Relaxed structures: amorphous Si25Te75

A learned potential made each cell by melting and quenching, and DFT then relaxed it at 0 K.

A cell of the glass, with its volume free (Si25Te75), relaxed in r2SCAN+rVV10:
100
Lattice="15.3075 0 0 0 15.3075 0 0 0 15.3075" pbc="T T T"
Te 11.916 12.001 0.183
Si 14.896 7.835 0.264
Te 0.119 10.313 0.538
Te 6.218 0.051 0.621
Te 8.936 5.346 1.061
Te 2.397 14.077 1.167
Te 0.739 2.67 1.365
Te 10.057 7.892 1.495
Te 8.562 11.396 1.454
Te 10.191 0.059 1.644
Te 5.033 5.91 1.63
Te 6.166 10.055 1.906
Te 3.077 7.862 1.952
Te 14.363 6.531 2.343
Te 14.094 14.396 2.323
Te 4.347 1.006 2.41
Te 6.766 2.542 2.52
Si 14.99 1.271 3.235
Si 8.358 0.733 3.283
Si 12.006 0.032 3.411
Te 12.705 8.46 3.388
Si 9.349 7.94 3.932
Te 7.218 13.891 3.992
Te 12.842 2.32 4.081
Te 3.73 12.747 4.138
Te 6.88 7.648 4.373
Te 5.574 10.703 4.564
Te 1.549 11.051 4.587
Te 2.454 7.936 4.774
Te 1.538 0.745 4.949
Te 10.082 10.104 5.072
Te 9.524 1.967 5.163
Te 10.25 5.92 5.158
Te 3.089 4.999 5.395
Te 11.687 13.832 5.449
Te 14.078 9.274 5.741
Te 14.498 5.103 5.952
Si 7.952 6.272 6.206
Te 6.816 4.06 6.382
Si 7.708 14.156 6.429
Si 9.813 15.157 6.487
Si 11.81 9.388 6.844
Si 1.249 4.182 7.039
Si 0.965 1.797 7.19
Si 1.601 11.125 7.197
Si 4.839 5.332 7.301
Te 6.177 0.532 7.491
Te 7.587 11.895 7.496
Te 5.148 7.794 7.756
Te 13.884 1.422 7.905
Te 1.315 8.73 7.971
Te 3.773 12.097 8.01
Te 13.098 4.103 8.13
Te 11.318 7.182 8.059
Te 15.238 12.782 8.136
Te 7.871 7.512 8.409
Te 11.663 11.297 8.508
Te 10.22 0.798 8.768
Te 2.522 0.813 8.972
Si 2.083 13.637 9.128
Te 4.156 3.95 9.298
Te 1.634 5.13 9.322
Si 7.752 0.96 9.446
Te 8.74 12.732 9.876
Te 7.65 3.417 10.097
Te 12.92 7.818 10.257
Te 1.935 8.99 10.721
Si 12.222 10.187 10.751
Te 5.899 10.527 10.982
Te 6.976 14.525 11.165
Te 11.666 2.872 11.285
Si 3.431 10.888 11.407
Te 4.991 6.578 11.647
Te 2.558 13.28 11.593
Te 14.128 11.393 11.906
Te 11.102 14.363 12.098
Te 0.25 2.947 12.343
Te 10.223 10.128 12.291
Te 4.755 1.57 12.416
Si 6.71 3.04 12.415
Te 14.939 5.623 12.53
Te 9.617 6.058 12.454
Si 5.417 8.788 12.768
Si 13.266 2.244 13.145
Si 10.4 3.797 13.261
Si 5.965 5.03 13.382
Te 13.559 15.039 13.414
Si 10.414 12.39 13.492
Te 3.34 9.894 13.765
Te 8.521 2.327 14.079
Te 12.859 8.05 14.054
Si 7.819 6.2 14.239
Si 13.498 10.496 14.211
Te 7.36 8.696 14.386
Te 8.032 12.788 14.384
Te 1.377 6.332 14.611
Te 1.247 0.77 14.74
Te 12.201 3.588 15.033
Te 4.358 3.944 15.005
Te 4.512 13.217 15.01

A cell of the glass, with its volume free (Si25Te75), relaxed in r2SCAN+rVV10:
100
Lattice="15.3417 0 0 0 15.3417 0 0 0 15.3417" pbc="T T T"
Si 11.736 10.068 0.083
Te 8.661 14.427 0.187
Te 2.839 3.573 0.455
Si 3.383 6.039 0.511
Te 13.596 14.527 0.798
Si 5.731 6.264 0.85
Te 14.003 10.844 0.889
Te 14.833 6.591 1.259
Si 6.599 13.439 1.312
Te 10.477 3.554 1.456
Te 1.94 13.054 1.494
Te 9.878 10.786 1.665
Te 6.4 4.029 1.848
Si 1.877 6.738 2.154
Te 5.316 0.05 2.27
Si 14.712 8.88 2.288
Te 8.971 7.297 2.397
Te 6.321 7.996 2.603
Si 8.634 4.809 2.717
Te 1.837 9.177 2.862
Te 14.222 3.142 2.973
Te 6.839 11.998 3.4
Si 11.765 2.784 3.496
Te 11.476 0.261 3.686
Te 2.378 1.427 3.664
Si 1.707 14.338 3.672
Te 2.505 5.045 3.842
Te 8.752 0.212 3.872
Te 12.906 8.501 4.014
Si 5.408 13.871 4.315
Si 0.057 1.653 4.641
Te 11.982 11.036 4.552
Te 14.788 14.551 4.817
Te 3.202 12.904 5.134
Te 8.59 4.265 5.156
Te 11.335 4.446 5.336
Te 8.097 9.182 5.853
Te 1.237 6.925 5.972
Te 0.378 11.07 6.007
Si 8.553 15.055 6.343
Te 5.167 6.618 6.531
Te 6.01 14.975 6.508
Te 15.27 3.16 6.783
Te 13.183 11.549 6.999
Te 2.925 3.263 7.227
Te 5.886 10.49 7.159
Te 12.143 0.363 7.289
Te 11.483 7.905 7.307
Te 9.536 12.894 7.256
Si 2.952 5.829 7.448
Te 9.68 1.599 7.621
Te 1.471 9.28 7.77
Si 9.1 8.439 7.994
Te 5.92 3.208 8.141
Te 1.653 15.251 8.404
Si 7.602 11.813 8.493
Si 6.152 5.752 8.669
Te 8.635 6.038 8.697
Te 3.875 12.235 8.714
Si 15.267 1.651 8.914
Te 14.546 6.232 9.167
Si 13.07 1.046 9.546
Si 12.614 7.846 9.53
Te 0.178 13.274 9.618
Te 2.497 6.706 9.798
Te 8.875 10.091 9.892
Te 11.962 3.238 10.089
Te 6.282 13.338 10.062
Te 4.86 1.593 10.232
Te 13.443 10.111 10.317
Te 0.844 3.093 10.749
Te 5.137 6.586 10.783
Si 14.055 4.421 10.882
Te 3.197 10.896 11.034
Te 8.583 14.951 11.197
Te 8.12 3.664 11.334
Te 11.063 6.938 11.301
Te 12.861 14.683 11.433
Si 1.755 12.88 11.604
Si 6.966 1.424 11.731
Te 14.726 8.735 12.351
Te 3.192 14.794 12.428
Si 12.868 7.187 13.048
Te 11.141 0.713 13.116
Te 14.09 4.983 13.345
Te 4.321 3.558 13.403
Te 11.184 11.524 13.412
Te 0.435 11.97 13.523
Te 0.952 0.724 13.591
Te 2.679 6.985 13.643
Te 7.292 11.101 13.554
Te 8.69 4.681 13.785
Te 6.03 1.427 14.089
Te 6.972 6.949 14.063
Te 4.496 8.948 14.203
Te 13.204 1.59 14.858
Si 9.216 12.045 14.9
Te 5.17 12.31 14.872
Si 0.455 14.048 15.019
Te 11.525 7.567 15.168

A cell of the glass, with its volume free (Si25Te75), relaxed in r2SCAN+rVV10:
100
Lattice="15.2741 0 0 0 15.2741 0 0 0 15.2741" pbc="T T T"
Te 7.068 0.375 0.165
Te 5.086 10.812 0.217
Te 14.71 4.737 0.277
Te 4.709 7.988 0.406
Te 14.981 13.12 0.641
Si 0.031 2.322 0.725
Si 9.303 11.83 1.032
Te 10.964 13.789 1.435
Te 13.593 8.166 1.523
Si 3.16 4.278 1.616
Te 9.436 3.265 1.722
Te 13.099 1.699 1.845
Te 10.993 5.53 1.821
Te 5.619 4.251 2.079
Te 10.302 9.78 2.051
Te 2.087 2.048 2.175
Si 13.131 4.225 2.168
Te 13.108 11.877 2.165
Te 3.563 13.88 2.349
Si 4.072 11.42 2.463
Te 7.683 12.893 2.626
Si 3.565 7.899 2.654
Te 2.045 9.92 2.797
Te 1.953 6 3.002
Te 7.82 8.703 2.957
Te 14.478 14.513 4.004
Te 14.055 7.452 4.157
Si 7.461 10.884 4.186
Si 5.523 5.133 4.449
Te 14.095 4.626 4.47
Te 5.169 7.679 4.655
Te 5.048 11.205 4.824
Te 6.916 0.741 4.974
Te 7.922 4.653 5.04
Te 0.892 12.685 5.304
Te 10.755 7.227 5.463
Te 14.626 1.336 5.81
Te 3.86 3.778 5.801
Te 11.337 13.861 5.943
Te 10.622 2.609 6.154
Te 9.006 10.792 6.153
Si 5.365 1.902 6.625
Te 12.894 10.261 6.565
Si 12.311 0.791 6.733
Si 8.61 1.179 6.847
Te 1.796 9.512 6.914
Te 8.646 6.373 7.131
Te 3.587 0.262 7.426
Si 12.163 7.995 7.39
Si 9.561 14.454 7.662
Te 14.265 6.605 7.75
Te 7.809 12.639 7.91
Te 0.033 12.996 7.934
Si 14.972 10.467 7.965
Te 5.554 9.788 8.055
Te 7.024 2.261 8.508
Te 0.524 3.185 8.673
Si 3.203 10.164 8.912
Te 5.728 5.833 9.004
Te 12.853 0.634 9.202
Te 10.606 8.143 9.414
Te 2.847 1.764 9.604
Si 10.636 14.806 9.744
Te 12.064 4.185 9.878
Si 5.462 8.158 9.94
Te 2.862 12.47 9.913
Si 14.204 7.294 10.176
Te 14.734 9.764 10.394
Te 11.309 12.429 10.606
Si 14.446 3.791 10.724
Si 12.052 6.558 10.796
Te 3.107 8.438 10.764
Te 7.093 13.866 10.943
Te 8.765 4.715 11.039
Te 9.262 0.891 11.262
Te 4.893 5.114 11.564
Te 0.436 5.839 11.599
Te 5.039 11.909 11.565
Te 7.139 8.637 11.775
Te 14.435 13.471 11.825
Te 5.139 0.384 11.851
Si 7.114 6.173 12.273
Te 13.64 2.169 12.491
Te 2.562 2.623 13.108
Si 10.981 12.366 13.11
Te 1.409 14.543 13.171
Te 11.701 6.478 13.298
Te 6.443 2.219 13.409
Si 9.724 4.851 13.363
Si 14.517 11.791 13.744
Si 0.404 1.535 13.813
Te 1.319 10.326 13.766
Te 12.419 10.381 13.78
Te 8.615 11.877 13.881
Te 11.833 14.519 14.218
Te 10.14 2.546 14.406
Te 2.95 5.038 14.453
Te 0.068 8.035 14.537
Te 7.809 5.869 14.67
Te 4.688 14.199 15.09

A cell of the glass, with its volume free (Si25Te75), relaxed in r2SCAN+rVV10:
100
Lattice="15.4394 0 0 0 15.4394 0 0 0 15.4394" pbc="T T T"
Te 6.173 14.253 0.007
Te 12.49 14.562 0.034
Si 1.753 10.233 0.08
Si 12.347 1.643 0.252
Te 14.699 10.24 0.272
Te 14.639 2.779 0.376
Si 14.217 7.778 0.393
Te 2.582 4.801 0.53
Si 6.39 5.391 0.657
Te 8.767 6.181 0.665
Te 11.741 8.061 0.654
Si 7.369 8.34 0.689
Te 8.699 14.845 0.965
Te 9.569 11.449 1.743
Te 5.715 12.046 1.671
Te 10.603 2.49 1.898
Te 2.896 8.859 1.872
Te 0.122 14.832 2.235
Te 3.953 1.637 2.306
Te 14.855 6.784 2.636
Si 3.584 4.123 2.771
Te 12.601 4.179 2.937
Te 3.428 13.188 2.862
Te 6.749 9.049 2.99
Si 12.526 7.826 3.086
Te 5.78 5.28 3.152
Te 11.411 14.156 3.243
Te 7.764 0.369 3.419
Te 0.59 1.731 3.574
Te 9.666 9.446 3.701
Te 1.348 9.529 4.107
Te 11.015 6.115 4.208
Te 12.561 9.963 4.299
Te 13.834 14.077 4.672
Te 13.476 2.08 4.821
Te 2.075 4.536 4.769
Te 8.17 3.36 4.899
Si 9.773 15.228 4.895
Te 7.529 12.258 4.958
Si 3.609 12.611 5.296
Te 2.379 1.047 5.71
Te 3.435 10.152 5.807
Te 10.354 1.957 6.118
Te 7.393 7.272 6.208
Si 5.625 13.105 6.363
Te 1.67 13.92 6.365
Te 3.41 6.36 6.557
Te 9.397 13.424 6.632
Si 7.738 4.851 6.923
Te 14.846 8.13 6.958
Te 5.702 0.09 7.073
Te 12.818 14.642 7.342
Te 13.243 4.551 7.725
Si 1.199 6.505 7.783
Te 0.475 4.068 7.948
Te 10.397 9.472 8.01
Te 5.914 3.638 8.188
Te 9.857 5.18 8.271
Si 8.846 7.518 8.268
Te 6.07 11.595 8.353
Te 12.916 12.331 8.911
Te 2.246 11.436 9.235
Si 4.557 15.086 9.298
Si 14.394 7.892 9.465
Te 4.968 7.528 9.56
Te 2.35 0.804 9.779
Si 4.344 12.759 9.755
Te 11.764 0.982 9.966
Te 12.712 6.083 9.998
Si 5.529 5.129 10.209
Te 1.347 7.351 10.166
Si 7.442 7.665 10.183
Si 10.106 10.171 10.427
Te 10.732 12.612 10.599
Te 9.637 2.613 10.698
Te 5.974 0.839 11.051
Te 13.832 9.76 11.117
Te 0.758 12.598 11.249
Te 7.744 9.877 11.331
Si 3.736 1.84 11.621
Te 3.545 4.367 11.566
Te 7.564 5.6 11.659
Te 14.866 3.233 11.755
Si 13.065 1.475 12.083
Te 11.441 8.78 12.069
Te 4.818 12.647 12.22
Si 2.528 11.826 12.849
Te 9.244 1.329 13.157
Te 14.114 14.889 13.197
Te 2.54 9.338 13.28
Si 11.495 2.286 13.642
Te 11.584 4.792 13.745
Te 2.736 1.123 13.841
Te 15.212 6.629 13.802
Si 14.054 4.381 13.872
Te 6.29 3.231 14.791
Te 8.574 10.192 14.887
Te 5.284 7.395 14.994
Te 2.082 12.744 15.15
Si 3.9 2.693 15.437

A cell of the glass, with its volume free (Si25Te75), relaxed in r2SCAN+rVV10:
100
Lattice="15.3261 0 0 0 15.3261 0 0 0 15.3261" pbc="T T T"
Si 3.674 8.755 0.112
Te 0.206 5.301 0.734
Te 1.346 9.572 0.679
Si 3.069 14.696 1.121
Te 9.069 1.662 1.302
Te 12.754 8.296 1.268
Te 4.552 12.622 1.259
Te 12.284 14.526 1.539
Si 13.971 3.543 1.655
Te 6.724 6.55 1.783
Te 12.419 11.027 1.792
Si 2.328 11.556 1.937
Te 0.886 13.599 1.88
Si 2.143 2.691 2.014
Te 4.842 8.607 2.379
Te 8.337 13.192 2.552
Si 10.03 15.046 2.622
Te 3.932 1.094 2.769
Te 15.251 1.702 2.817
Te 12.124 4.385 3.127
Te 2.439 4.984 3.056
Te 8.962 9.584 3.215
Te 14.564 10.771 3.599
Te 8.541 3.774 4.111
Te 2.663 10.446 4.184
Te 9.79 11.923 4.602
Te 6.821 1.785 4.823
Te 12.491 7.763 4.835
Te 9.723 7.546 4.867
Te 4.273 4.186 5.124
Te 4.637 12.243 5.074
Te 10.777 15.302 5.057
Te 14.268 13.008 5.274
Te 5.703 6.489 5.468
Te 12.675 3.717 5.809
Si 8.535 0.522 6.138
Te 0.489 3.465 6.227
Te 1.898 14.571 6.193
Te 14.757 0.658 6.524
Te 9.875 4.248 6.529
Te 7.029 9.9 6.6
Te 7.417 13.628 6.716
Te 1.18 6.19 7.049
Te 3.934 0.914 7.233
Si 12.618 8.632 7.203
Si 4.859 10.973 7.298
Te 14.94 9.544 7.522
Te 10.724 10.283 7.541
Si 14.195 11.953 7.648
Si 5.03 7.286 7.801
Te 3.269 9.123 7.933
Te 8.805 2.068 8.188
Si 5.571 14.563 8.191
Si 14.968 3.48 8.639
Te 7.221 8.121 8.708
Si 12.128 12.064 8.705
Te 11.034 14.22 8.662
Te 12.009 6.805 8.884
Te 13.353 1.609 9.018
Te 4.543 12.522 9.249
Te 0.348 13.283 9.229
Si 1.999 5.48 9.327
Te 4.488 5.56 9.535
Si 13.979 5.404 9.625
Te 7.243 0.072 9.991
Te 1.666 3.083 10.042
Te 0.403 6.725 10.947
Te 12.71 10.899 10.923
Te 8.247 11.932 10.896
Te 12.508 3.829 11.065
Te 5.56 1.93 11.159
Si 14.915 12.011 11.276
Te 8.029 5.296 11.499
Te 5.143 9.159 11.506
Te 9.497 9.402 11.585
Te 1.376 10.261 11.803
Te 9.543 1.929 12.599
Si 7.296 3.098 12.571
Si 7.329 8.796 12.69
Te 12.691 14.966 12.684
Te 11.107 6.942 12.951
Te 2.954 12.131 13.244
Te 14.21 4.439 13.329
Si 8.304 12.28 13.332
Te 14.895 13.467 13.368
Si 7.612 6.676 13.562
Si 4.54 10.211 13.751
Te 13.241 8.501 13.891
Te 3.339 0.389 14.196
Te 7.112 14.316 14.199
Te 10.586 11.762 14.332
Te 3.467 6.456 14.396
Si 9.252 0.289 14.519
Si 11.191 14.207 14.58
Te 6.007 3.313 14.732
Te 6.989 10.422 14.685
Te 1.834 2.748 14.81
Si 5.858 5.825 14.847
Te 12.409 3.123 15.057
Te 9.441 6.93 15.289

A cell of the glass, with its volume free (Si25Te75), relaxed in r2SCAN+rVV10:
100
Lattice="15.3427 0 0 0 15.3427 0 0 0 15.3427" pbc="T T T"
Te 13.533 11.068 0.008
Si 14.355 2.276 0.059
Te 8.224 11.398 0.43
Te 12.177 6.961 0.456
Te 4.541 15.217 0.474
Te 0.589 13.969 0.558
Te 6.095 3.678 0.77
Te 8.384 7.104 0.886
Te 11.136 15.18 0.856
Si 8.335 2.602 1.058
Te 0.711 5.689 1.105
Te 4.266 7.466 1.39
Te 4.33 11.617 1.7
Te 8.26 0.096 1.841
Te 0.514 8.332 1.799
Si 7.712 9.348 1.782
Si 13.413 8.126 2.344
Te 4.314 2.343 2.438
Si 5.425 9.456 2.435
Si 11.532 1.793 2.473
Te 13.83 2.789 2.459
Te 9.92 3.759 2.627
Te 12.593 10.522 2.552
Te 1.472 0.775 3.677
Te 3.068 4.635 3.786
Te 9.202 9.199 3.805
Te 13.405 13.882 4.063
Te 0.501 12.307 4.229
Te 12.917 6.626 4.312
Si 8.858 0.245 4.37
Te 7.045 5.836 4.468
Te 11.301 0.856 4.82
Te 5.174 9.47 4.95
Te 4.583 13.585 5.018
Si 1.911 2.827 5.089
Si 7.353 8.201 5.231
Te 8.436 13.319 5.398
Te 7.199 1.708 5.543
Si 2.599 15.012 5.667
Te 0.742 9.092 5.818
Te 15.098 3.456 6.211
Si 13.826 8.054 6.196
Si 6.495 14.717 6.244
Te 2.24 6.795 6.28
Si 0.88 13.567 6.38
Te 12.158 9.888 6.474
Te 5.436 5.186 6.611
Te 3.579 1.779 6.698
Te 13.937 14.594 6.74
Te 10.088 4.794 6.759
Te 8.199 8.727 7.572
Si 0.628 5.342 7.656
Te 10.689 0.931 8.193
Te 1.501 11.972 8.209
Si 8.914 6.41 8.298
Te 13.885 6.633 8.298
Si 6.911 5.307 8.645
Si 9.894 3.227 8.745
Te 6.131 14.759 8.752
Te 5.95 12.003 8.891
Te 13.113 10.751 9.008
Te 11.149 12.748 9.11
Te 0.168 0.523 9.229
Te 7.523 3.104 9.699
Te 3.506 2.647 9.819
Te 4.573 8.657 9.755
Te 1.331 4.531 9.963
Te 1.851 8.501 10.015
Si 0.767 13.564 10.043
Te 11.438 4.23 10.489
Te 5.389 6.081 10.495
Te 10.122 6.702 10.521
Te 9.384 0.281 10.792
Te 7.741 12.049 11.106
Si 12.129 13.468 11.331
Te 2.951 13.584 11.278
Te 14.437 12.429 11.688
Te 11.991 0.641 11.76
Te 0.304 1.385 11.903
Te 7.837 9.427 12.006
Te 4.354 2.123 12.403
Si 2.514 0.351 12.544
Te 14.608 7.488 12.632
Si 1.698 8.182 12.557
Te 5.028 9.938 13.134
Te 3.16 6.204 13.195
Te 10.547 12.732 13.203
Te 8.036 0.468 13.532
Te 5.715 13.614 13.595
Te 7.208 6.607 13.72
Te 11.544 10.196 13.69
Te 13.271 3.853 13.763
Te 2.187 10.162 13.99
Te 9.369 2.851 14.138
Si 4.939 7.584 14.31
Si 14.255 6.03 14.692
Te 13.691 15.216 14.674
Si 2.26 0.167 14.848
Si 5.834 11.579 15.044
Te 1.495 2.606 15.114
